Relaxed structures: amorphous SiO2/HfO2 with an oxide layer of 50% Ba and 50% Na

Each slab has the added oxide between SiO2 below and HfO2 above. Learned potentials melted, quenched and relaxed it. DFT then relaxed only its middle, for up to 12 steps.

A slab (Ba4Hf24Na4O102Si24), relaxed in r2SCAN:
158
Lattice="10.5 0 0 0 10.5 0 0 0 29" pbc="T T F"
O 0.461 9.756 5.16
O 0.655 1.933 5.266
O 9.621 7.134 5.355
O 3.019 0.403 5.593
O 9.746 4.379 5.659
Si 1.363 0.512 5.769
O 8.379 9.39 5.844
Si 9.87 8.713 5.854
Si 10.28 2.947 6.25
Si 9.252 5.818 6.303
O 5.738 10.232 6.273
O 7.651 5.815 6.709
O 3.642 8.702 6.711
Si 4.124 10.233 6.65
O 8.962 2.128 6.788
O 4.944 6.432 6.787
Si 7.14 9.61 6.901
O 2.16 6.698 7.25
O 0.056 8.493 7.307
O 1.25 0.537 7.386
Si 3.674 7.267 7.422
Si 6.43 6.566 7.501
O 0.745 3.134 7.566
O 6.796 8.162 7.564
O 10.139 5.967 7.659
Si 0.728 7.141 7.902
O 7.773 0.113 8.014
O 4.055 0.388 8.144
Si 8.644 1.46 8.24
Si 0.999 1.764 8.423
O 6.143 5.999 9.023
O 3.961 7.389 9.017
O 10.081 1.313 9.079
O 7.741 2.415 9.136
O 2.252 1.868 9.424
Si 3.345 0.656 9.544
O 0.904 7.174 9.518
Na 6.192 3.848 9.623
O 2.512 9.816 9.906
Si 5.147 6.897 10.053
O 5.892 8.31 10.432
O 4.431 1.094 10.665
O 10.348 9.477 10.689
Si 1.442 9.479 11.039
Si 1.089 6.696 11.053
Na 7.738 1.737 11.168
O 1.831 5.271 11.153
O 4.88 6.005 11.317
O 7.731 9.855 11.487
O 3.55 3.329 11.624
O 1.832 8.035 11.718
Si 6.694 8.564 11.801
O 10.224 6.513 11.901
Si 9.303 9.895 11.866
Si 4.471 2.049 11.994
O 7.746 7.284 12.013
O 1.603 0.193 12.119
O 0.99 2.865 12.067
Si 2.165 4.012 12.129
O 9.613 0.94 12.302
O 5.999 2.522 12.402
Si 0.66 1.416 12.76
Si 9.141 7.205 12.889
O 5.849 8.681 13.131
O 9.545 8.839 13.086
O 4.069 1.332 13.377
O 2.348 4.557 13.631
Ba 5.797 5.907 13.717
O 0.809 1.35 14.311
O 8.886 6.636 14.33
Ba 2.948 9.671 14.307
Hf 5.838 1.931 14.456
Na 7.683 8.826 14.653
O 6.929 0.402 15.142
Si 2.931 4.777 15.141
O 3.322 6.383 15.238
O 4.352 3.977 15.288
O 6.735 3.281 15.511
O 4.701 1.227 15.97
Na 0.082 6.791 16.114
Ba 9.75 1.849 16.234
O 1.794 4.426 16.216
O 4.573 8.915 16.183
O 6.031 5.936 16.537
O 2.148 0.555 16.584
O 1.808 8.416 16.665
O 7.21 8.525 16.819
Hf 6.035 10.216 16.851
Si 3.462 1.306 17.015
Hf 3.505 7.468 16.963
Hf 5.7 3.985 17.145
Si 6.717 7.083 17.459
O 3.437 2.789 17.635
O 7.581 3.745 17.906
O 3.744 5.541 18.033
O 7.247 0.649 18.139
O 4.144 0.369 18.214
O 0.136 3.372 18.217
O 0.492 5.842 18.208
O 8.024 6.476 18.16
O 0.225 0.709 18.272
Hf 2.013 4.317 18.285
Hf 1.658 9.792 18.345
O 5.465 7.62 18.432
Hf 9.117 4.755 18.771
O 2.779 8.04 19.012
O 5.507 2.929 19.073
O 0.144 8.689 19.098
Hf 7.316 1.941 19.723
Ba 8.071 8.761 19.747
Hf 3.962 1.769 19.82
Hf 0.238 1.94 19.816
O 2.18 2.982 19.828
Hf 4.184 6.61 19.828
Hf 0.74 6.99 19.83
O 2.204 0.42 20.13
O 8.99 3.188 20.067
O 9.089 0.656 20.35
O 2.313 5.707 20.257
O 9.49 6.005 20.317
O 5.733 0.734 20.392
O 5.717 5.66 20.369
O 0.494 1.825 21.957
O 3.991 1.826 21.954
O 7.493 1.827 21.955
O 0.497 7.078 21.951
O 3.995 7.076 21.953
O 7.497 7.078 21.952
O 7.492 4.549 22.149
O 3.993 9.799 22.148
O 7.496 9.801 22.149
O 0.491 4.55 22.151
O 3.995 4.55 22.15
O 0.494 9.798 22.151
Hf 2.243 0.413 22.439
Hf 5.745 0.414 22.437
Hf 9.245 0.415 22.44
Hf 2.243 5.663 22.435
Hf 5.744 5.665 22.436
Hf 9.241 5.663 22.437
Hf 0.492 3.077 23.541
Hf 3.993 3.077 23.539
Hf 7.491 3.077 23.539
Hf 0.494 8.325 23.538
Hf 3.993 8.327 23.537
Hf 7.495 8.328 23.537
O 2.244 1.781 23.912
O 5.743 1.781 23.909
O 9.245 1.782 23.912
O 2.243 7.032 23.906
O 5.746 7.033 23.907
O 9.244 7.032 23.908
O 2.243 4.223 23.962
O 5.743 4.223 23.964
O 9.24 4.223 23.965
O 2.244 9.473 23.965
O 5.743 9.473 23.961
O 9.243 9.474 23.966

A slab (Ba4Hf24Na4O102Si24), relaxed in r2SCAN:
158
Lattice="10.5 0 0 0 10.5 0 0 0 29" pbc="T T F"
O 3.448 8.718 5.249
O 0.634 7.739 5.404
O 6.03 9.548 5.379
O 8.596 8.468 5.737
O 4.009 0.845 5.845
O 7.993 0.663 6.01
Si 2.166 7.961 5.975
Si 4.506 9.771 5.96
O 9.42 3.087 6.129
O 9.349 5.873 6.22
O 2.666 6.396 6.201
Si 7.485 9.611 6.152
O 3.148 3.468 6.313
Si 9.773 7.464 6.293
O 10.472 0.589 6.395
Si 9.185 1.55 6.688
Si 3.411 1.947 6.908
Si 9.834 4.478 6.934
Si 2.521 4.906 6.909
O 0.948 4.583 7.083
O 1.863 9.152 7.089
Si 1.078 0.036 7.45
O 2.069 1.305 7.566
O 4.611 9.432 7.558
O 7.209 9.273 7.714
O 10.144 7.732 7.87
O 4.399 2.02 8.205
O 8.902 1.745 8.289
O 3.348 5.159 8.266
O 9.188 4.302 8.423
Si 5.838 8.989 8.512
O 0.243 10.16 8.79
O 5.655 7.423 8.901
Si 10.302 8.673 9.202
Si 9.236 2.955 9.341
Si 3.689 1.402 9.614
Si 3.233 5.832 9.729
O 3.212 7.47 9.839
O 3.043 10.322 9.792
O 5.968 9.74 9.942
O 2.571 2.451 10.107
O 0.165 2.991 10.072
O 1.01 8.27 10.176
O 9.047 8.802 10.213
Si 5.755 6.652 10.344
O 8.073 2.704 10.437
O 1.952 5.101 10.413
O 4.656 5.471 10.433
Si 2.537 8.847 10.509
O 4.896 1.57 10.662
O 7.229 6.11 10.653
Si 1.539 3.523 10.801
O 5.457 7.72 11.545
Si 6.03 9.217 11.479
O 9.502 5.269 11.669
Si 9.036 9.25 11.785
Si 7.981 5.471 11.943
Na 0.799 6.626 11.911
Si 7.756 2.708 12.004
Na 1.731 0.931 12.083
O 2.568 9.036 12.078
O 7.477 9.339 12.141
O 9.79 0.126 12.171
Si 5.053 1.262 12.228
O 1.563 3.413 12.368
O 7.129 4.14 12.396
O 5.119 10.13 12.435
O 6.597 1.705 12.539
O 9.668 8.102 12.73
O 9.047 2.461 12.961
O 3.89 1.693 13.183
Na 10.346 4.24 13.425
O 7.784 6.292 13.395
Si 9.709 1.032 13.61
Si 9.148 7.115 13.935
O 0.706 1.246 14.124
O 10.399 6.271 14.397
Ba 3.54 9.63 14.52
O 8.632 0.593 14.672
Ba 2.57 2.894 14.937
O 8.347 7.842 15.141
Ba 6.891 2.532 15.227
Na 7.277 9.715 15.62
O 4.737 0.993 15.824
O 5.623 4.845 15.768
Hf 6.865 6.398 15.768
O 5.567 7.944 15.763
Ba 10.277 8.123 16.84
O 8.533 5.783 17.018
O 8.77 2.837 17.39
O 3.585 3.044 17.397
O 0.928 5.919 17.442
O 8.79 10.187 17.424
O 1.026 10.376 17.353
O 0.827 2.916 17.452
O 6.176 9.953 17.622
O 6.071 2.827 17.656
O 6.228 6.411 17.689
Hf 5.057 8.181 17.742
Hf 4.83 1.115 17.792
Hf 10.008 4.523 17.834
O 3.597 9.533 17.795
Hf 10.017 1.188 17.861
Hf 4.864 4.633 17.861
O 3.704 6.611 17.854
Hf 2.23 2.919 19.003
Hf 2.096 6.225 19.023
O 8.62 8.046 19.031
Hf 2.066 10.039 19.004
Hf 7.48 2.833 19.12
Hf 7.629 6.358 19.14
Hf 7.608 9.89 19.062
O 3.329 1.192 19.177
O 3.376 4.596 19.319
O 8.69 1.184 19.431
O 8.699 4.611 19.377
O 1.331 8.129 19.381
O 6.149 1.131 19.546
O 0.811 1.193 19.538
O 0.819 4.554 19.545
O 6.12 4.612 19.508
O 6.057 8.137 19.546
O 2.035 2.887 21.198
O 7.285 2.877 21.2
O 2.038 6.375 21.193
O 7.287 6.379 21.196
O 2.037 9.879 21.198
O 7.288 9.873 21.199
O 4.76 2.877 21.392
O 10.008 2.882 21.39
O 4.762 6.376 21.389
O 10.011 6.379 21.386
O 4.762 9.876 21.39
O 10.013 9.882 21.392
Hf 0.626 1.132 21.682
Hf 5.876 1.126 21.683
Hf 0.628 4.63 21.68
Hf 5.877 4.628 21.682
Hf 0.629 8.128 21.677
Hf 5.88 8.126 21.683
Hf 3.292 2.878 22.781
Hf 8.542 2.879 22.782
Hf 3.293 6.376 22.778
Hf 8.545 6.377 22.78
Hf 3.293 9.875 22.78
Hf 8.543 9.877 22.781
O 2.001 8.127 23.149
O 1.999 1.134 23.152
O 4.439 1.125 23.205
O 7.249 1.127 23.152
O 9.69 1.13 23.208
O 2 4.634 23.155
O 4.442 4.627 23.206
O 7.251 4.631 23.152
O 9.692 4.629 23.205
O 4.442 8.126 23.206
O 7.252 8.128 23.156
O 9.693 8.127 23.202

A slab (Ba4Hf24Na4O102Si24), relaxed in r2SCAN:
158
Lattice="10.5 0 0 0 10.5 0 0 0 29" pbc="T T F"
O 0.962 0.732 5.505
O 6.463 9.793 5.451
O 8.982 10.395 5.512
O 3.79 0.089 5.733
O 8.366 7.775 5.689
O 9.45 2.54 5.753
O 7.145 3.904 5.832
Si 7.912 9.303 6.03
Si 9.97 1.032 6.112
O 9.337 5.275 6.062
O 4.889 5.607 6.135
O 4.597 8.189 6.179
Si 5.062 9.721 6.289
Si 2.286 0.317 6.369
O 4.737 3.018 6.375
Si 8.681 3.822 6.4
Si 5.747 4.28 6.567
Si 9.066 6.73 6.744
Si 4.341 6.861 7.04
O 0.046 7.358 7.074
O 1.889 9.407 7.08
O 2.49 1.681 7.242
O 2.732 6.909 7.385
Si 3.699 2.698 7.565
Si 1.471 7.931 7.638
O 9.979 0.842 7.728
O 7.829 9.237 7.664
O 5.452 10.163 7.828
O 8.748 3.639 8.02
O 8.011 6.479 8.004
O 3.157 4.156 8.105
O 6.177 4.528 8.118
O 5.326 6.929 8.35
O 0.675 4.201 8.744
Si 6.609 5.971 8.724
Si 6.807 9.943 8.718
O 4.516 2.015 8.784
O 7.686 0.763 9.165
Si 9.356 0.774 9.208
O 1.256 8.135 9.222
Si 9.739 3.684 9.318
Si 2.152 4.098 9.399
O 9.742 2.18 9.925
O 9.952 9.982 9.901
O 6.537 9.062 10.045
O 2.332 2.59 10.075
Na 6.834 2.973 10.174
Si 3.895 2.14 10.267
O 6.7 5.823 10.275
Si 0.833 9.215 10.394
O 9.138 4.607 10.502
O 2.576 5.14 10.562
O 1.951 10.224 10.809
O 4.574 3.5 10.884
O 4.377 0.875 11.107
Si 6.944 8.921 11.639
Si 3.599 4.542 11.748
O 0.44 8.324 11.705
Si 6.275 5.979 11.818
Na 3.776 9.037 11.785
O 8.495 9.004 11.907
O 6.627 1.996 12.138
Si 8.974 4.959 12.115
O 4.718 5.706 12.128
O 6.412 7.511 12.216
Si 5.473 0.984 12.371
O 9.317 6.5 12.43
O 7.329 4.944 12.483
O 6.038 9.945 12.479
Si 9.662 8.096 12.665
O 9.793 3.884 12.944
O 2.976 3.941 13.033
Ba 1.852 1.113 13.147
O 4.502 1.206 13.61
O 3.291 9.295 14.023
O 9.685 8.529 14.166
Ba 5.775 3.489 14.381
Si 9.711 3.515 14.611
O 0.169 2.186 14.848
O 8.213 3.027 14.852
Ba 3.524 6.881 14.921
Ba 8.299 0.417 15.123
Na 8.584 6.524 15.175
O 10.251 4.863 15.315
Hf 4.249 10.462 15.298
O 5.757 5.611 15.628
O 5.447 8.857 15.694
O 2.445 0.778 15.838
O 5.918 1.306 15.821
Hf 0.96 1.793 16.792
Na 0.512 8.549 16.86
O 1.852 3.612 17.008
O 1.779 6.578 16.972
O 10.063 0.218 17.102
O 9.544 6.769 17.154
O 4.418 3.442 17.267
Hf 0.384 5.156 17.317
O 9.873 3.214 17.353
O 4.292 6.985 17.404
Hf 5.537 5.239 17.53
O 4.565 10.46 17.489
Hf 5.699 1.892 17.721
Hf 5.666 8.53 17.67
O 6.861 3.737 17.958
O 7.597 9.082 17.971
O 6.707 6.723 18.258
O 7.5 1.359 18.416
O 2.004 1.545 18.585
O 2.054 8.792 18.592
Hf 8.608 3.218 18.831
Hf 2.959 3.483 18.771
Hf 2.799 6.878 18.759
Hf 8.582 7.098 18.791
Hf 8.953 10.438 18.757
Hf 3.129 10.383 18.938
O 1.697 5.125 19.069
O 9.428 5.167 19.191
O 4.282 5.155 19.266
O 4.467 1.749 19.361
O 9.798 1.664 19.442
O 4.558 8.741 19.379
O 9.762 8.659 19.363
O 3.233 3.412 20.996
O 8.485 3.425 20.975
O 3.235 6.911 20.989
O 8.488 6.922 20.972
O 3.232 10.423 20.989
O 8.485 10.429 20.975
O 0.511 3.423 21.188
O 5.758 3.423 21.178
O 0.513 6.925 21.18
O 5.759 6.921 21.169
O 0.51 10.425 21.185
O 5.756 10.425 21.173
Hf 4.638 1.673 21.475
Hf 9.895 1.675 21.467
Hf 4.641 5.171 21.474
Hf 9.896 5.175 21.463
Hf 4.642 8.671 21.466
Hf 9.897 8.675 21.464
Hf 1.976 3.42 22.58
Hf 7.23 3.425 22.56
Hf 1.978 6.92 22.574
Hf 7.229 6.924 22.555
Hf 1.978 10.421 22.576
Hf 7.226 10.425 22.558
O 8.517 1.678 22.932
O 3.268 5.169 22.948
O 8.518 5.178 22.927
O 3.269 8.666 22.937
O 8.517 8.675 22.925
O 0.826 1.672 23.004
O 3.269 1.665 22.953
O 6.077 1.674 22.994
O 0.825 5.175 23
O 6.078 5.178 22.994
O 0.827 8.672 23.001
O 6.078 8.675 22.988

A slab (Ba4Hf24Na4O102Si24), relaxed in r2SCAN:
158
Lattice="10.5 0 0 0 10.5 0 0 0 29" pbc="T T F"
O 3.967 4.629 5.193
O 3.258 1.998 5.428
O 1.226 3.705 5.484
O 4.621 7.228 5.526
Si 2.859 3.557 5.788
O 6.643 5.344 5.856
Si 5.016 5.669 5.94
O 9.304 4.615 6.236
O 6.356 9.007 6.19
O 3.869 9.921 6.245
O 9.648 1.973 6.256
O 8.404 7.239 6.294
O 8.76 9.915 6.417
Si 10.417 3.417 6.466
Si 4.815 8.59 6.46
Si 8.084 5.656 6.621
Si 3.644 0.997 6.675
Si 7.81 8.662 6.822
Si 8.967 0.831 7.205
O 5.014 1.647 7.263
O 2.965 3.715 7.399
O 4.716 5.544 7.518
O 2.458 1.23 7.817
O 7.546 1.38 7.763
O 0.539 3.223 7.985
O 4.599 8.04 7.989
O 8.011 5.58 8.249
O 2.336 6.853 8.173
Si 6.07 1.26 8.41
Si 2.073 2.758 8.351
Si 3.93 6.607 8.415
O 9.85 0.458 8.499
O 7.625 8.585 8.455
O 5.637 10.237 8.779
O 10.43 6.488 8.973
O 0.984 8.976 9.065
Na 6.06 4.657 9.162
Si 1.242 7.395 9.258
Si 9.067 5.781 9.507
O 6.002 2.34 9.618
Si 6.696 9.307 9.603
Si 0.13 10.224 9.719
O 2.631 3.123 9.816
O 4.213 6.032 9.886
O 9.256 4.357 10.303
O 1.168 0.77 10.421
O 7.427 10.416 10.47
O 5.89 8.279 10.57
O 8.149 6.397 10.714
O 1.904 7.021 10.714
O 9.648 9.825 10.916
Si 3.252 6.249 11.188
Si 6.148 2.622 11.251
O 6.74 4.165 11.282
Si 3.001 3.218 11.402
Si 8.216 4.903 11.537
Si 8.466 0.391 11.695
O 4.545 2.732 11.686
O 2.941 4.817 11.846
Si 0.83 1.175 11.994
O 7.175 1.679 12.029
O 9.7 1.512 12.094
Si 5.268 8.333 12.063
O 1.785 2.525 12.196
O 4.116 7.171 12.196
O 4.6 9.766 12.389
O 8.71 4.965 13.003
O 1.225 0.114 13.111
O 8.199 9.996 13.06
O 6.384 8.065 13.23
Si 4.478 10.303 13.954
Si 7.16 9.267 14.066
O 3.722 1.187 14.19
Na 10.225 3.857 14.157
O 6.038 10.408 14.466
Ba 3.087 6.443 14.809
O 5.125 5.267 14.904
O 3.635 9.263 14.856
Hf 1.928 0.27 15.031
Ba 7.405 5.992 15.12
O 0.748 1.98 15.166
Ba 8.913 0.932 15.332
O 7.851 8.82 15.422
Ba 5.139 2.956 15.559
O 8.285 3.575 15.704
O 0.919 9.249 15.655
O 1.083 4.705 15.853
Hf 1.077 2.819 16.971
O 2.046 0.84 17.071
O 2.163 7.161 17.116
Na 4.679 9.132 17.065
O 3.08 3.355 17.155
O 9.766 7.336 17.316
O 6.773 1.99 17.355
Hf 0.631 5.851 17.382
O 6.383 7.605 17.4
O 9.594 9.909 17.547
O 9.795 1.877 17.573
Hf 8.259 3.413 17.642
Hf 0.917 8.963 17.665
Hf 8.137 8.514 17.79
O 10.117 4.247 17.988
O 7.298 5.01 18.31
O 2.824 9.156 18.368
O 4.673 0.3 18.54
O 4.394 5.567 18.71
Hf 2.73 0.616 19.049
Hf 3.243 3.933 18.991
O 1.8 5.33 18.957
O 7.663 10.243 19.006
Hf 6.248 1.242 19.112
Hf 6.18 6.507 19.077
Hf 2.917 7.162 19.095
Hf 9.505 0.728 19.164
O 1.684 2.508 19.268
O 0.835 10.411 19.329
O 1.016 7.753 19.531
O 8.158 2.381 19.613
Na 9.197 5.527 19.583
O 7.976 7.582 19.552
O 4.699 2.67 19.656
O 4.729 7.884 19.69
O 9.885 1.273 21.248
O 9.888 6.522 21.249
O 2.89 1.273 21.253
O 6.387 1.275 21.251
O 2.889 6.523 21.251
O 6.383 6.524 21.253
O 2.891 3.8 21.444
O 6.384 3.801 21.445
O 9.889 3.798 21.444
O 2.89 9.05 21.445
O 6.386 9.052 21.443
O 9.887 9.05 21.444
Hf 1.14 2.684 21.732
Hf 4.637 2.683 21.736
Hf 8.136 2.685 21.733
Hf 1.138 7.936 21.73
Hf 4.638 7.933 21.734
Hf 8.137 7.936 21.733
Hf 2.89 0.019 22.836
Hf 6.388 0.021 22.835
Hf 9.889 0.023 22.833
Hf 2.889 5.27 22.835
Hf 6.387 5.269 22.837
Hf 9.889 5.27 22.832
O 1.134 1.316 23.205
O 4.641 1.314 23.211
O 8.14 1.314 23.208
O 1.135 6.564 23.202
O 4.638 6.563 23.209
O 8.139 6.561 23.203
O 1.141 4.122 23.259
O 4.636 4.12 23.266
O 8.137 4.12 23.259
O 1.14 9.374 23.257
O 4.639 9.371 23.262
O 8.137 9.372 23.259

A slab (Ba4Hf24Na4O102Si24), relaxed in r2SCAN:
158
Lattice="10.5 0 0 0 10.5 0 0 0 29" pbc="T T F"
O 2.502 4.258 5.152
O 5.231 5.897 5.374
O 10.445 3.09 5.57
Si 3.899 4.96 5.801
O 7.493 2.953 5.995
O 7.966 6.501 6.03
O 4.702 3.563 6.129
Si 1.437 3.488 6.165
Si 9.06 3.06 6.51
Si 6.396 6.218 6.518
O 0.376 6.528 6.543
O 2.119 2.193 6.829
O 3.147 6.063 6.774
Si 6.14 3.351 6.878
Si 9.309 6.097 6.913
O 9.16 4.525 7.155
O 5.918 7.503 7.373
O 9.197 1.808 7.544
O 1.319 4.409 7.524
O 6.425 4.864 7.455
Si 1.668 5.991 7.464
O 5.834 2.175 7.947
O 5.696 10.062 8.112
O 3.481 0.656 8.193
Si 2.323 1.757 8.381
O 9.209 6.753 8.361
Si 6.169 8.598 8.533
Si 5.029 0.92 8.612
O 7.749 8.847 8.724
O 0.892 1.212 8.903
O 1.892 6.64 8.944
Si 9.854 1.72 9.026
Na 5.295 5.609 9.371
O 2.934 2.795 9.457
O 9.939 3.259 9.549
Si 8.772 7.831 9.478
O 5.521 7.943 9.836
O 9.998 8.758 9.915
O 4.921 1.301 10.229
O 9.351 0.751 10.251
O 1.688 4.796 10.533
Si 2.216 6.315 10.479
Si 3.924 2.542 10.748
Si 0.287 4.032 10.712
O 3.752 6.535 10.703
O 4.813 3.886 10.843
O 8.201 7.107 10.805
Si 10.217 9.995 10.918
O 1.344 10.041 11.025
O 7.297 4.631 11.052
O 9.823 5.152 11.287
Si 4.967 7.65 11.437
O 1.426 7.341 11.477
Si 8.364 5.724 11.697
O 3.625 8.799 11.662
O 0.641 2.87 11.76
Si 2.054 8.819 11.848
Si 5.881 4.574 11.94
O 3.107 2.155 12.116
O 5.55 6.153 12.105
O 5.924 8.59 12.338
O 9.72 9.75 12.46
Si 1.822 2.992 12.946
Ba 8.549 2.586 13.015
O 6.04 3.617 13.172
Na 7.836 8.167 13.222
O 8.277 5.81 13.268
Ba 4.888 0.04 13.415
O 2.406 4.386 13.379
O 1.632 9.039 13.41
Na 1.748 6.464 13.8
Si 0.027 9.217 13.863
O 7.187 0.852 13.99
O 0.906 2.346 14.113
O 9.962 7.829 14.374
Na 4.421 4.279 14.507
O 0.033 10.317 15.009
O 3.371 6.994 15.239
O 5.08 2.038 15.601
O 8.905 2.196 15.627
Hf 7.025 1.217 15.878
O 2.473 1.265 15.872
Hf 0.282 1.619 15.905
Ba 8.974 6.049 16.033
O 5.983 9.916 15.966
O 5.364 5.395 16.402
Si 4.153 6.493 16.501
Si 3.846 1.668 16.562
Ba 2.104 9.207 16.754
O 4.478 7.791 17.529
O 10.491 0.296 17.589
O 4.162 0.385 17.558
O 6.956 2.601 17.593
O 0.742 2.72 17.622
O 3.167 5.724 17.603
O 7.639 0.187 17.708
O 3.747 2.886 17.728
O 0.056 8.019 17.721
O 7.446 8.126 17.865
Hf 5.809 9.48 17.879
Hf 5.902 4.211 18.068
O 0.282 5.369 18.084
O 7.585 5.293 18.228
Hf 9.153 9.375 18.296
Hf 1.909 4.239 18.353
Hf 0.379 1.466 19.314
O 2.156 0.444 19.37
Hf 3.863 1.421 19.433
Hf 7.462 1.582 19.361
Hf 3.769 6.835 19.427
Hf 7.157 6.83 19.411
Hf 0.517 6.884 19.359
O 5.699 0.332 19.479
O 5.396 5.607 19.459
O 2.152 8.106 19.691
O 9.184 0.152 19.796
O 9.124 2.724 19.81
O 5.668 2.917 19.8
O 9.102 7.795 19.835
O 5.562 8.129 19.819
O 2.107 2.902 19.87
O 2.157 5.573 19.863
O 0.367 1.681 21.496
O 3.864 1.681 21.496
O 7.367 1.684 21.495
O 0.368 6.932 21.498
O 3.866 6.932 21.499
O 7.37 6.933 21.498
O 0.373 4.209 21.692
O 3.871 4.208 21.692
O 7.372 4.21 21.69
O 0.371 9.457 21.692
O 3.87 9.457 21.692
O 7.371 9.459 21.689
Hf 2.121 3.093 21.982
Hf 5.622 3.094 21.979
Hf 9.121 3.095 21.98
Hf 2.12 8.344 21.983
Hf 5.62 8.345 21.981
Hf 9.12 8.345 21.982
Hf 0.371 0.43 23.08
Hf 3.872 0.43 23.08
Hf 7.372 0.431 23.078
Hf 0.373 5.68 23.082
Hf 3.873 5.678 23.082
Hf 7.373 5.679 23.081
O 2.117 1.723 23.455
O 5.618 1.724 23.451
O 9.118 1.724 23.451
O 2.124 4.531 23.507
O 5.624 4.533 23.506
O 9.122 4.533 23.505
O 2.118 6.973 23.457
O 5.619 6.974 23.453
O 9.121 6.974 23.455
O 2.122 9.782 23.506
O 5.623 9.783 23.505
O 9.121 9.783 23.505

A slab (Ba4Hf24Na4O102Si24), relaxed in r2SCAN:
158
Lattice="10.5 0 0 0 10.5 0 0 0 29" pbc="T T F"
O 4.016 4.548 5.342
O 9.2 5.596 5.414
O 5.059 8.904 5.423
O 6.581 5.103 5.548
O 1.372 5.433 5.462
O 3.246 7.139 5.522
O 7.426 7.683 5.588
O 5.934 2.507 5.706
O 7.062 10.428 5.66
O 8.515 2.015 5.809
O 2.529 9.743 5.8
Si 2.9 5.617 5.929
O 0.161 3.307 5.982
Si 5.436 4.038 6.014
Si 7.759 6.128 5.997
O 0.315 0.647 6.112
Si 0.003 4.905 6.135
Si 3.629 8.592 6.094
Si 6.535 8.962 6.089
Si 7.073 1.446 6.24
Si 9.963 1.967 6.512
Si 1.467 10.311 6.885
O 5.168 4.098 7.629
O 2.956 5.472 7.555
O 7.894 6.068 7.608
O 0.84 8.974 7.604
O 10.377 5.223 7.734
O 3.792 8.636 7.73
O 6.391 8.9 7.728
O 7.075 1.338 7.858
O 2.117 0.875 7.959
O 9.82 1.981 8.132
O 5.305 6.587 8.088
O 4.625 1.343 8.438
Si 4.356 5.309 8.353
Si 5.158 8.145 8.471
Si 9.157 5.873 8.587
Si 0.078 8.742 9.034
Si 3.18 1.299 9.142
O 9.688 7.356 9.112
O 9.494 9.971 9.07
Si 6.196 1.573 9.254
Si 9.352 1.077 9.39
O 8.612 4.851 9.738
O 6.345 3.159 9.754
O 2.943 2.726 9.926
O 3.978 5.2 9.88
Na 7.489 9.305 9.937
O 7.864 1.229 9.95
O 5.267 8.251 10.052
O 2.918 0.173 10.273
O 0.992 8.892 10.357
O 5.69 0.527 10.501
Si 7.448 4.034 10.573
Si 3.179 4.111 10.796
O 10.036 1.402 10.856
Si 2.098 9.711 11.281
O 6.651 5.2 11.373
O 1.858 4.572 11.494
Si 4.707 8.12 11.577
O 8.095 3.1 11.744
O 3.185 8.552 11.734
Si 8.759 1.595 11.979
O 4.332 3.962 12.004
Si 6 0.242 12.076
O 7.617 0.42 12.311
O 4.765 6.671 12.262
O 5.76 9.097 12.348
Si 5.391 5.146 12.398
O 1.662 10.424 12.624
Ba 1.277 2.551 12.828
O 5.136 1.018 13.137
O 9.487 1.699 13.392
O 5.74 5.018 13.942
Na 6.611 7.246 14.274
Ba 6.659 2.641 14.502
O 10.478 4.792 14.537
Na 10.226 6.983 14.66
Ba 3.516 10.155 14.675
Ba 3.164 5.928 14.897
Na 9.933 0.556 15.283
O 8.329 7.684 15.528
O 4.847 7.848 15.484
O 1.627 8.056 15.505
O 1.072 2.692 15.671
Si 10.26 3.723 15.657
O 4.572 1.978 15.92
O 8.931 2.794 15.889
O 10.37 4.272 17.276
Hf 8.613 8.024 17.334
O 10.124 9.494 17.273
O 6.9 1.347 17.384
O 3.29 4.114 17.386
O 3.127 6.796 17.396
O 10.367 6.895 17.414
Hf 4.869 8.032 17.391
Hf 1.503 8.078 17.416
O 3.337 9.402 17.353
O 6.686 3.86 17.493
O 6.72 8.969 17.52
Hf 1.588 2.912 17.645
Hf 4.962 2.555 17.676
Hf 8.436 2.587 17.891
O 2.88 1.573 18.146
O 10.465 1.708 18.081
O 5.226 6.405 18.623
O 8.268 6.395 18.639
Hf 3.272 5.422 18.94
Hf 10.284 5.523 18.929
Hf 6.771 10.446 18.945
Hf 6.725 5.154 19.023
Hf 10.098 10.481 19.041
O 5.097 1.12 19.143
Hf 3.405 10.428 19.081
O 1.513 6.539 19.247
O 8.406 1.153 19.347
O 1.478 9.501 19.348
O 1.461 3.995 19.396
O 8.555 3.959 19.438
O 8.541 9.15 19.443
O 4.924 3.987 19.493
O 4.97 9.119 19.463
O 3.24 5.122 21.113
O 6.742 5.123 21.112
O 10.24 5.122 21.111
O 3.239 10.374 21.124
O 6.742 10.373 21.122
O 10.238 10.374 21.127
O 3.24 2.593 21.311
O 6.738 2.594 21.312
O 10.239 2.595 21.313
O 3.24 7.848 21.317
O 6.739 7.847 21.316
O 10.24 7.847 21.317
Hf 1.49 3.708 21.594
Hf 4.989 3.707 21.596
Hf 8.488 3.709 21.594
Hf 1.49 8.961 21.609
Hf 4.99 8.96 21.607
Hf 8.49 8.961 21.608
Hf 3.239 1.125 22.706
Hf 6.739 1.122 22.706
Hf 10.238 1.126 22.708
Hf 3.239 6.369 22.699
Hf 6.739 6.37 22.699
Hf 10.239 6.368 22.699
O 1.49 2.27 23.123
O 4.988 2.268 23.127
O 8.487 2.27 23.125
O 1.489 5.074 23.069
O 4.991 5.073 23.069
O 8.492 5.075 23.069
O 1.49 7.514 23.128
O 4.988 7.514 23.128
O 8.487 7.514 23.127
O 1.49 10.328 23.084
O 4.994 10.326 23.081
O 8.488 10.327 23.083
